Relaxed structures from a DFT study of interstitial H near the interface of amorphous HfO2 on amorphous InGaZn4O7

They can include metastable forms and reference structures, such as a clean host or a free molecule. Learned potentials proposed many of the starting structures, and made any amorphous part.

A periodic cell (Ga11HHf40In11O157Zn44, charge -1), relaxed in r2SCAN:
264
Lattice="11 0 0 0 11 0 0 0 26.5684" pbc="T T T"
O 4.386 8.597 0.095
O 10.928 7.098 0.537
O 2.947 6.443 0.639
In 1.461 2.509 0.857
O 6.749 8.959 0.918
O 9.699 9.477 0.864
Zn 7.321 7.101 1.117
Zn 0.114 10.789 1.061
O 6.16 5.541 1.296
O 1.883 9.974 1.258
Zn 2.87 8.356 1.441
Zn 5.872 1.787 1.455
O 1.26 4.472 1.463
O 5.161 10.968 1.5
In 7.973 10.492 1.601
O 10.832 1.564 2.01
Zn 4.411 5.98 1.977
Zn 3.307 0.042 2.117
Zn 10.139 7.899 2.18
O 7.769 1.438 2.283
O 2.604 1.829 2.472
O 5.341 3.259 2.546
Zn 5.518 9.126 2.534
O 8.871 4.12 2.644
Zn 6.892 4.349 2.693
Ga 9.267 2.356 2.768
O 8.392 7.246 2.772
O 4.209 7.782 2.845
Zn 1.433 5.165 3.219
O 3.42 5.399 3.59
O 0.078 6.508 3.617
O 7.025 9.95 3.578
Zn 0.951 1.822 3.719
In 3.707 3.199 3.756
O 10.237 9.17 3.886
O 3.969 10.544 3.966
In 9.014 5.696 4.112
Zn 5.762 0.23 4.387
O 1.675 3.515 4.414
O 9.922 1.864 4.5
O 2.163 8.344 4.514
Zn 8.187 8.691 4.478
O 7.065 4.859 4.607
Ga 3.575 7.01 4.612
Ga 0.38 7.948 4.746
Zn 10.107 10.929 4.718
O 5.012 2.04 5.019
O 1.245 0.276 5.071
Ga 2.719 10.01 5.146
Zn 6.361 3.339 5.485
O 8.255 7.179 5.66
O 5.042 7.372 5.667
O 10.036 4.945 5.845
Zn 1.031 4.673 5.904
Zn 9.541 3.051 6.104
Zn 6.504 6.121 6.087
O 8.857 10.345 6.092
O 2.383 6.086 6.212
O 5.977 10.827 6.387
Ga 1.161 1.326 6.628
O 0.088 7.917 6.557
O 7.753 2.385 6.735
Zn 5.342 8.96 6.721
Zn 4.654 1.304 6.768
Ga 7.668 0.471 6.935
O 0.442 2.976 6.909
O 5.335 4.482 6.872
O 3.258 9.45 6.863
In 9.456 6.545 7.312
Zn 10.188 9.538 7.342
O 2.829 1.093 7.388
Zn 3.682 5.263 7.455
Zn 1.97 7.653 7.524
O 0.057 0.285 7.69
O 7.634 5.49 7.949
O 6.324 8.322 8.34
In 6.587 3.609 8.405
O 5.186 2.004 8.525
Ga 2.65 10.434 8.454
Zn 0.616 3.859 8.695
O 10.702 5.568 8.729
O 9.399 8.371 8.737
O 7.667 0.241 8.768
O 3.439 6.873 8.816
O 1.442 9.073 8.846
O 2.577 4.122 8.869
Zn 3.288 2.339 9.194
Ga 0.193 0.908 9.424
Zn 4.605 8.311 9.392
Zn 5.739 0.494 9.57
In 6.721 6.402 9.581
O 4.173 10.229 9.594
O 2.006 0.769 9.819
O 10.646 2.585 9.81
In 7.702 9.3 9.765
O 5.3 4.864 10.04
In 10.911 8.914 10.288
O 7.333 3.099 10.45
In 3.249 5.49 10.417
O 10.085 10.863 10.408
Zn 8.204 1.333 10.466
Ga 10.278 5.875 10.461
O 8.425 6.096 10.88
O 6.003 7.887 10.86
O 3.986 2.119 11.1
O 0.5 7.098 11.117
O 6.823 10.975 11.157
Zn 5.535 3.361 11.367
H 5.348 9.628 11.393
In 3.243 0.053 11.534
O 8.897 8.844 11.495
Zn 8.396 4.246 11.64
O 10.394 4.519 11.737
Zn 10.743 2.587 11.758
O 1.601 9.79 11.979
O 2.2 4.642 12.098
O 3.669 6.804 12.163
Zn 2.046 7.929 12.152
O 4.788 9.604 12.189
Zn 9.322 10.599 12.241
O 9.072 1.587 12.337
Zn 2.626 2.761 12.309
Zn 8.305 7.335 12.518
Ga 5.142 7.8 12.62
O 1.028 1.768 12.958
Zn 0.514 5.477 13.069
Zn 6.223 10.954 13.059
O 5.14 4.026 13.201
O 4.127 0.683 13.489
O 6.572 7.009 13.468
O 8.218 4.146 13.597
Zn 3.476 5.13 13.581
Zn 0.996 10.819 13.688
O 1.36 7.16 13.798
O 6.618 1.722 13.92
Ga 8.348 2.321 13.917
O 9.55 6.664 13.894
O 10.161 9.978 13.883
Zn 6.498 5.064 14.027
O 2.968 3.052 14.305
Zn 10.711 8.142 14.341
O 7.083 9.664 14.308
O 4.488 8.296 14.602
Hf 4.843 2.286 14.712
O 10.941 4.265 14.652
O 2.165 9.752 14.923
Zn 4.065 10.304 14.909
Hf 1.132 2.672 14.977
O 9.367 1.553 15.243
Hf 9.283 5.254 15.348
O 3.089 5.749 15.416
Hf 2.551 7.714 15.41
Hf 8.709 10.354 15.375
Hf 6.507 7.874 15.528
O 0.967 0.856 15.616
O 7.273 5.914 15.655
O 4.732 0.799 16.146
O 5.1 3.82 16.058
O 8.437 8.37 16.104
O 0.64 7.952 16.178
O 8.194 3.763 16.256
O 7.523 0.5 16.553
O 10.219 9.999 16.63
O 1.873 3.308 16.77
Hf 1.28 10.281 16.882
O 5.35 6.622 16.985
O 5.813 9.157 16.966
Hf 3.389 4.662 17.139
O 9.807 6.038 17.129
O 2.903 8.8 17.176
Hf 8.733 2.076 17.268
Hf 6.614 4.736 17.401
Hf 10.081 8.039 17.48
Hf 5.853 0.115 17.712
O 1.956 0.692 18.088
O 10.266 3.525 18.073
Hf 4.458 7.952 18.194
O 10.18 1.034 18.302
O 2.962 6.264 18.311
O 7.247 2.908 18.369
Hf 0.926 2.307 18.507
O 4.891 4.309 18.518
O 0.312 9.391 18.665
O 7.686 5.848 18.757
O 8.72 8.686 18.907
O 7.525 0.349 19.011
O 4.754 9.892 18.995
O 5.087 1.507 19.225
O 2.327 3.821 19.182
Hf 9.58 5.127 19.192
O 0.259 6.834 19.299
Hf 9.368 10.614 19.588
O 5.622 7.425 19.827
Hf 4.189 3.24 20.094
Hf 1.829 5.678 20.089
Hf 7.654 7.686 20.295
Hf 7.225 2.019 20.369
O 8.67 3.66 20.399
Hf 1.071 8.788 20.395
O 0.667 1.997 20.506
O 2.742 7.572 20.623
O 2.398 10.318 20.589
Hf 4.358 10.982 20.584
O 10.97 4.668 20.719
O 9.011 1.146 20.854
O 8.989 6.414 20.941
O 5.889 3.443 21.111
O 10.886 10.358 21.068
O 3.345 1.68 21.214
O 3.545 4.984 21.195
O 8.36 9.524 21.279
O 6.174 0.518 21.427
Hf 10.063 2.759 21.556
Hf 4.686 7.385 21.675
Hf 1.59 0.723 21.881
O 4.708 9.45 21.905
O 10.96 7.992 22.053
O 6.709 7.99 22.15
O 1.392 5.932 22.31
Hf 10.2 5.91 22.498
O 5.74 5.889 22.616
O 7.804 2.53 22.652
Hf 6.604 10.039 22.721
O 10.83 1.159 22.94
O 1.7 3.209 22.931
Hf 9.898 9.871 22.866
Hf 6.526 4.077 22.992
O 1.626 9.722 23.043
Hf 2.913 4.643 23.137
O 10.284 3.954 23.191
O 8.261 5.488 23.443
O 3.568 7.293 23.366
Hf 1.54 7.706 23.466
O 8.29 10.895 23.55
O 4.603 3.481 23.626
O 2.337 0.975 23.828
O 8.841 8.261 23.767
Hf 7.101 7.082 24.098
O 5.727 0.59 24.214
Hf 0.526 2.443 24.507
O 10.938 6.719 24.458
O 6.08 8.896 24.494
Hf 7.735 1.498 24.661
O 2.431 5.66 24.834
O 10.762 9.684 24.76
Hf 4.057 1.876 24.856
Zn 9.132 4.133 24.9
O 7.181 3.575 24.975
O 9.53 2.091 25.093
Hf 1.842 10.406 25.087
O 5.592 6.089 25.225
O 2.115 8.368 25.297
Hf 3.898 7.124 25.473
O 2.395 2.915 25.586
O 10.975 4.103 25.719
Hf 9.835 8.1 25.653
O 3.681 0.023 25.76
O 8.167 7.013 25.906
O 0.791 0.895 26.05
Hf 5.566 10.169 26.07
O 7.307 0.348 26.295
Zn 5.909 4.384 26.282
O 5.126 2.577 26.362
Hf 1.082 5.636 26.404

A periodic cell (Ga11HHf40In11O157Zn44, charge +1), relaxed in r2SCAN:
264
Lattice="11 0 0 0 11 0 0 0 26.5684" pbc="T T T"
O 4.387 8.611 0.133
O 10.943 7.111 0.55
O 2.95 6.467 0.654
In 1.468 2.507 0.855
O 6.768 8.966 0.914
O 9.71 9.489 0.876
Zn 7.328 7.104 1.109
Zn 0.148 10.78 1.054
O 6.167 5.543 1.318
Zn 5.89 1.792 1.438
Zn 2.854 8.36 1.439
O 1.283 4.471 1.478
O 1.86 9.96 1.466
O 5.165 10.974 1.528
In 7.982 10.509 1.583
O 10.848 1.564 2.029
Zn 4.414 6.001 1.966
Zn 3.32 0.049 2.156
Zn 10.154 7.915 2.175
O 7.786 1.435 2.315
O 2.617 1.846 2.484
Zn 5.53 9.137 2.499
O 5.386 3.237 2.594
O 8.89 4.117 2.673
Zn 6.916 4.357 2.694
Ga 9.288 2.352 2.774
O 8.412 7.244 2.784
O 4.234 7.794 2.868
Zn 1.457 5.166 3.225
O 3.438 5.414 3.613
O 7.037 9.947 3.584
Zn 0.972 1.823 3.72
In 3.719 3.205 3.743
O 0.097 6.498 3.651
O 10.238 9.165 3.916
O 3.981 10.564 4.014
In 9.036 5.693 4.119
Zn 5.779 0.226 4.384
O 1.702 3.512 4.444
Zn 8.186 8.653 4.426
O 9.936 1.865 4.518
O 7.084 4.862 4.627
Ga 3.62 7.049 4.583
O 2.179 8.338 4.572
Zn 10.104 10.929 4.717
Ga 0.389 7.946 4.763
O 5.012 2.044 5.039
O 1.255 0.283 5.092
Ga 2.723 10.018 5.167
Zn 6.349 3.346 5.467
O 8.258 7.183 5.672
O 5.034 7.369 5.718
Zn 1.027 4.668 5.918
O 10.031 4.942 5.865
Zn 9.538 3.05 6.104
Zn 6.513 6.127 6.084
O 8.88 10.4 6.13
O 2.348 6.07 6.277
O 5.992 10.838 6.399
Ga 1.163 1.329 6.642
O 0.075 7.922 6.572
Zn 5.352 8.978 6.733
Zn 4.649 1.29 6.769
O 7.746 2.408 6.759
O 0.435 2.97 6.927
O 5.337 4.487 6.876
O 3.276 9.479 6.886
Ga 7.669 0.493 6.96
In 9.456 6.551 7.318
O 2.832 1.119 7.413
Zn 10.183 9.545 7.353
Zn 3.691 5.278 7.456
Zn 1.963 7.639 7.542
O 0.104 0.263 7.717
O 7.621 5.499 7.97
In 6.568 3.628 8.411
O 6.333 8.342 8.354
O 5.199 2.009 8.519
Ga 2.643 10.438 8.467
Zn 0.622 3.863 8.709
O 10.687 5.56 8.729
O 9.391 8.371 8.744
O 7.666 0.255 8.787
O 3.471 6.875 8.833
O 2.584 4.125 8.885
O 1.457 9.055 8.858
Zn 3.291 2.338 9.197
Ga 0.201 0.906 9.445
Zn 4.61 8.326 9.413
Zn 5.727 0.515 9.593
In 6.729 6.422 9.596
O 4.175 10.239 9.594
O 2.011 0.762 9.837
O 10.659 2.583 9.814
In 7.706 9.316 9.783
O 5.319 4.866 10.021
In 10.921 8.917 10.301
O 7.335 3.102 10.425
In 3.267 5.493 10.423
O 10.082 10.853 10.404
Zn 8.196 1.329 10.49
Ga 10.275 5.879 10.463
O 8.425 6.094 10.875
O 6.019 7.897 10.865
O 4.008 2.111 11.082
O 0.504 7.097 11.097
O 6.809 10.964 11.155
Zn 5.548 3.364 11.372
H 5.344 9.623 11.388
O 8.898 8.841 11.491
In 3.229 0.048 11.553
Zn 8.398 4.245 11.64
O 10.399 4.517 11.723
Zn 10.748 2.589 11.77
O 1.584 9.776 11.954
O 2.219 4.632 12.067
O 3.672 6.818 12.121
Zn 2.043 7.926 12.167
O 4.773 9.597 12.174
O 9.068 1.585 12.324
Zn 2.649 2.752 12.306
Zn 9.338 10.596 12.252
Zn 8.303 7.342 12.534
Ga 5.133 7.805 12.65
O 1.048 1.752 12.925
Zn 0.494 5.474 13.079
Zn 6.212 10.939 13.071
O 5.132 4.038 13.17
O 4.109 0.672 13.47
O 6.572 6.994 13.459
O 8.201 4.132 13.572
Zn 3.462 5.12 13.581
Zn 0.991 10.81 13.701
O 1.367 7.134 13.79
O 6.602 1.725 13.88
Ga 8.339 2.313 13.924
O 9.564 6.644 13.874
O 10.166 9.955 13.875
Zn 6.487 5.05 14.039
O 2.969 3.049 14.287
O 7.1 9.652 14.28
Zn 10.716 8.122 14.36
O 10.93 4.24 14.624
O 4.494 8.283 14.576
Hf 4.84 2.282 14.713
O 2.163 9.72 14.9
Zn 4.054 10.293 14.911
Hf 1.135 2.662 14.974
O 9.374 1.532 15.222
Hf 9.282 5.243 15.35
O 3.094 5.736 15.4
Hf 2.55 7.698 15.424
Hf 8.717 10.337 15.377
Hf 6.513 7.865 15.531
O 0.984 0.834 15.581
O 7.279 5.904 15.646
O 5.106 3.819 16.03
O 4.727 0.79 16.125
O 8.441 8.357 16.098
O 8.192 3.74 16.224
O 0.645 7.918 16.176
O 7.52 0.494 16.532
O 10.237 9.978 16.617
O 1.865 3.304 16.755
O 5.811 9.161 16.949
Hf 1.292 10.279 16.885
O 5.353 6.628 16.972
Hf 3.382 4.663 17.139
O 9.806 6.027 17.119
O 2.916 8.813 17.162
Hf 8.729 2.065 17.265
Hf 6.618 4.73 17.396
Hf 10.095 8.026 17.493
Hf 5.855 0.117 17.705
O 1.952 0.707 18.072
O 10.256 3.52 18.069
Hf 4.465 7.954 18.192
O 10.184 1.025 18.288
O 2.958 6.275 18.286
O 7.252 2.914 18.358
Hf 0.918 2.317 18.507
O 4.889 4.305 18.498
O 7.685 5.844 18.742
O 0.332 9.386 18.659
O 8.726 8.691 18.904
O 7.53 0.361 18.992
O 4.765 9.896 18.989
O 5.096 1.513 19.218
O 2.324 3.837 19.165
Hf 9.573 5.125 19.192
O 0.246 6.829 19.283
Hf 9.368 10.619 19.585
O 5.625 7.427 19.827
Hf 4.187 3.251 20.091
Hf 1.822 5.688 20.085
Hf 7.655 7.7 20.299
Hf 7.22 2.022 20.36
O 8.661 3.662 20.401
Hf 1.078 8.802 20.401
O 0.654 2.012 20.505
O 2.743 7.577 20.608
O 2.398 10.334 20.57
Hf 4.359 10.991 20.574
O 10.962 4.678 20.729
O 9.004 1.147 20.852
O 8.979 6.417 20.938
O 5.888 3.449 21.108
O 10.882 10.367 21.062
O 3.338 1.693 21.191
O 3.543 4.992 21.187
O 8.354 9.529 21.279
O 6.172 0.525 21.429
Hf 10.046 2.762 21.565
Hf 4.684 7.393 21.675
Hf 1.588 0.738 21.86
O 4.7 9.458 21.9
O 10.953 7.997 22.057
O 6.703 7.999 22.158
O 1.392 5.947 22.311
Hf 10.199 5.912 22.489
O 5.73 5.897 22.635
O 7.812 2.535 22.659
Hf 6.587 10.047 22.727
O 10.837 1.166 22.946
O 1.706 3.238 22.944
Hf 9.885 9.878 22.857
Hf 6.525 4.083 22.987
O 1.63 9.728 23.009
Hf 2.925 4.669 23.139
O 10.285 3.957 23.203
O 8.259 5.494 23.443
O 3.559 7.295 23.362
Hf 1.53 7.713 23.469
O 4.605 3.489 23.634
O 8.279 10.895 23.559
O 2.366 0.993 23.796
O 8.831 8.271 23.778
Hf 7.099 7.086 24.101
O 5.716 0.595 24.23
Hf 0.524 2.47 24.503
O 10.942 6.725 24.471
O 6.048 8.895 24.506
Hf 7.741 1.512 24.657
O 10.772 9.681 24.744
Hf 4.056 1.889 24.863
Zn 9.126 4.148 24.906
O 2.439 5.681 24.851
O 7.174 3.582 24.977
Hf 1.838 10.431 25.018
O 9.532 2.098 25.103
O 5.591 6.11 25.25
O 2.135 8.41 25.292
Hf 3.902 7.156 25.472
O 2.385 2.921 25.588
Hf 9.841 8.102 25.647
O 10.969 4.112 25.739
O 3.658 0.032 25.78
O 8.177 7.008 25.911
O 0.807 0.885 26.055
Hf 5.551 10.183 26.069
O 7.28 0.386 26.314
Zn 5.902 4.401 26.273
O 5.106 2.603 26.386
Hf 1.085 5.638 26.411

A periodic cell (Ga11HHf40In11O157Zn44, charge +1), relaxed in r2SCAN:
264
Lattice="11 0 0 0 11 0 0 0 26.5684" pbc="T T T"
O 4.389 8.617 0.158
O 10.952 7.109 0.538
O 2.956 6.481 0.676
In 1.486 2.497 0.85
O 6.787 8.975 0.911
O 9.734 9.495 0.858
Zn 7.342 7.113 1.104
Zn 0.19 10.765 1.06
O 6.189 5.547 1.315
Zn 5.924 1.794 1.409
O 1.304 4.462 1.485
Zn 2.873 8.363 1.469
O 5.179 10.983 1.52
O 1.864 9.947 1.593
In 8.011 10.521 1.561
O 10.883 1.563 2.029
Zn 4.445 6.026 1.966
Zn 3.347 0.059 2.168
Zn 10.192 7.933 2.154
O 7.827 1.443 2.306
O 2.654 1.861 2.48
Zn 5.557 9.165 2.505
O 5.443 3.224 2.595
O 8.926 4.127 2.674
Zn 6.953 4.369 2.684
Ga 9.327 2.362 2.763
O 8.45 7.264 2.771
O 4.286 7.802 2.896
Zn 1.516 5.179 3.218
O 3.493 5.426 3.627
O 0.154 6.521 3.622
O 7.084 9.972 3.577
Zn 1.016 1.843 3.711
In 3.769 3.214 3.733
O 10.287 9.189 3.902
O 4.054 10.584 4.014
In 9.082 5.718 4.098
Zn 5.843 0.263 4.38
Zn 8.232 8.666 4.39
O 9.989 1.889 4.51
O 1.756 3.523 4.452
O 7.118 4.911 4.613
Ga 3.685 7.06 4.61
O 2.248 8.362 4.605
Ga 0.454 7.971 4.723
Zn 10.161 10.953 4.696
O 5.066 2.066 5.041
O 1.324 0.316 5.098
Ga 2.793 10.052 5.165
Zn 6.389 3.39 5.453
O 8.311 7.221 5.66
O 10.092 4.981 5.842
O 5.092 7.413 5.767
Zn 1.088 4.692 5.914
Zn 9.599 3.093 6.078
Zn 6.567 6.157 6.086
O 8.968 10.455 6.145
O 2.422 6.087 6.267
O 6.081 10.876 6.41
O 0.148 7.924 6.533
Ga 1.232 1.388 6.631
O 7.8 2.491 6.71
Zn 4.719 1.327 6.779
Zn 5.433 9.032 6.752
Ga 7.755 0.593 6.913
O 0.475 3.011 6.936
O 5.369 4.512 6.873
O 3.373 9.56 6.889
In 9.511 6.573 7.292
Zn 10.331 9.572 7.292
O 2.893 1.196 7.429
Zn 3.725 5.277 7.486
Zn 2.022 7.65 7.502
O 0.221 0.28 7.713
O 7.626 5.597 7.961
In 6.599 3.709 8.42
Ga 2.667 10.507 8.448
O 5.272 2.048 8.515
O 6.4 8.444 8.5
O 7.782 0.431 8.743
Zn 0.635 3.881 8.74
O 10.656 5.553 8.743
O 9.548 8.388 8.689
O 3.499 6.885 8.842
O 1.548 9.062 8.809
O 2.605 4.159 8.89
Zn 3.327 2.372 9.206
Ga 0.222 0.919 9.449
Zn 4.527 8.393 9.378
Zn 5.74 0.554 9.617
In 6.748 6.558 9.598
In 8.02 9.515 9.609
O 4.192 10.277 9.599
O 10.645 2.582 9.816
O 2.025 0.766 9.856
O 5.358 4.998 10.045
In 0.087 8.928 10.303
O 10.098 10.79 10.334
O 7.326 3.176 10.426
Zn 8.184 1.423 10.479
In 3.264 5.517 10.463
Ga 10.235 5.928 10.468
O 8.38 6.164 10.886
O 4.071 2.113 11.03
O 5.795 7.988 10.993
O 6.868 10.858 11.044
O 0.54 7.075 11.076
H 6.134 8.903 11.054
Zn 5.532 3.412 11.359
O 8.869 8.836 11.453
In 3.306 10.979 11.535
Zn 8.352 4.325 11.671
O 10.349 4.554 11.717
Zn 10.718 2.632 11.777
O 1.569 9.752 11.905
O 2.227 4.559 12.046
O 3.632 6.822 12.195
Zn 9.389 10.57 12.221
O 9.037 1.546 12.277
Zn 2.01 7.921 12.253
Zn 2.698 2.646 12.378
Zn 8.246 7.422 12.596
O 4.679 9.736 12.625
Ga 4.981 7.91 12.852
O 0.967 1.8 12.952
Zn 6.359 10.767 12.954
Zn 0.521 5.415 13.067
O 5.1 4.012 13.169
O 3.65 0.943 13.443
O 6.499 7.005 13.456
O 8.131 4.077 13.572
Zn 3.417 5.106 13.607
O 6.499 1.598 13.749
Zn 1.004 10.845 13.703
O 1.325 7.07 13.824
Ga 8.237 2.246 13.868
O 9.489 6.646 13.894
O 10.18 9.934 13.857
Zn 6.436 5.062 14.019
O 7.17 9.555 14.257
O 2.904 3.2 14.378
Zn 10.693 8.09 14.368
O 10.889 4.242 14.617
Zn 4.007 10.292 14.638
Hf 4.765 2.246 14.659
O 4.474 8.184 14.74
O 2.144 9.67 14.87
Hf 1.095 2.669 14.976
O 9.3 1.497 15.169
Hf 9.251 5.228 15.36
O 3.081 5.734 15.44
Hf 8.725 10.315 15.368
Hf 2.514 7.674 15.485
O 0.972 0.822 15.575
O 7.244 5.865 15.637
Hf 6.511 7.82 15.577
O 4.721 0.688 16.001
O 5.071 3.753 16.028
O 8.441 8.329 16.132
O 8.169 3.719 16.224
O 0.608 7.903 16.189
O 7.489 0.458 16.506
O 10.23 9.97 16.61
O 1.787 3.295 16.794
Hf 1.283 10.273 16.884
O 5.369 6.585 17.023
O 5.835 9.112 17
Hf 3.347 4.609 17.126
O 9.787 6.008 17.131
Hf 8.688 2.037 17.244
O 2.873 8.789 17.204
Hf 6.578 4.7 17.392
Hf 10.07 8.013 17.501
Hf 5.814 0.079 17.659
O 1.922 0.701 18.074
O 10.211 3.498 18.072
Hf 4.446 7.924 18.208
O 10.146 1.011 18.276
O 7.22 2.874 18.345
O 2.938 6.232 18.279
Hf 0.877 2.305 18.515
O 4.857 4.266 18.494
O 7.656 5.8 18.742
O 0.294 9.395 18.658
O 8.707 8.671 18.916
O 7.497 0.325 18.968
O 4.724 9.879 18.973
O 5.065 1.489 19.2
O 2.295 3.807 19.194
Hf 9.534 5.095 19.192
O 0.253 6.845 19.305
Hf 9.345 10.6 19.57
O 5.615 7.415 19.836
Hf 4.163 3.23 20.093
Hf 1.816 5.673 20.078
Hf 7.188 1.988 20.328
Hf 7.636 7.691 20.311
O 8.625 3.636 20.395
Hf 1.055 8.775 20.383
O 0.611 1.998 20.517
O 2.373 10.317 20.547
O 2.745 7.569 20.584
Hf 4.333 10.971 20.558
O 10.931 4.67 20.733
O 8.968 1.119 20.844
O 8.96 6.402 20.935
O 5.873 3.414 21.108
O 10.86 10.347 21.057
O 3.311 1.671 21.182
O 3.545 4.996 21.181
O 8.328 9.515 21.283
O 6.147 0.511 21.422
Hf 9.996 2.737 21.576
Hf 4.665 7.38 21.674
Hf 1.564 0.714 21.838
O 4.68 9.445 21.897
O 10.934 7.989 22.06
O 6.682 7.989 22.169
O 1.388 5.95 22.306
Hf 10.201 5.894 22.469
O 5.719 5.88 22.641
O 7.831 2.525 22.666
Hf 6.559 10.042 22.73
Hf 9.855 9.866 22.843
O 10.826 1.154 22.95
O 1.718 3.271 22.967
Hf 6.526 4.069 22.971
O 1.646 9.718 22.987
Hf 2.945 4.693 23.144
O 10.281 3.941 23.206
O 8.254 5.486 23.436
O 3.541 7.271 23.361
Hf 1.513 7.713 23.468
O 4.608 3.483 23.631
O 8.259 10.884 23.561
O 2.358 1.001 23.774
O 8.811 8.267 23.783
Hf 7.089 7.072 24.099
O 5.707 0.587 24.23
Hf 0.528 2.474 24.491
O 10.938 6.714 24.468
O 6.02 8.881 24.514
Hf 7.748 1.513 24.651
O 10.781 9.656 24.713
Hf 4.052 1.887 24.853
Zn 9.125 4.148 24.905
O 2.449 5.678 24.874
O 7.17 3.579 24.97
Hf 1.835 10.435 24.979
O 9.534 2.094 25.109
O 5.58 6.114 25.259
O 2.144 8.421 25.286
Hf 3.897 7.171 25.479
O 2.384 2.91 25.588
Hf 9.841 8.09 25.632
O 10.97 4.107 25.746
O 3.647 0.026 25.772
O 8.18 6.991 25.908
O 0.816 0.864 26.054
Hf 5.546 10.185 26.068
O 7.269 0.403 26.318
Zn 5.897 4.403 26.265
O 5.096 2.608 26.381
Hf 1.091 5.627 26.418
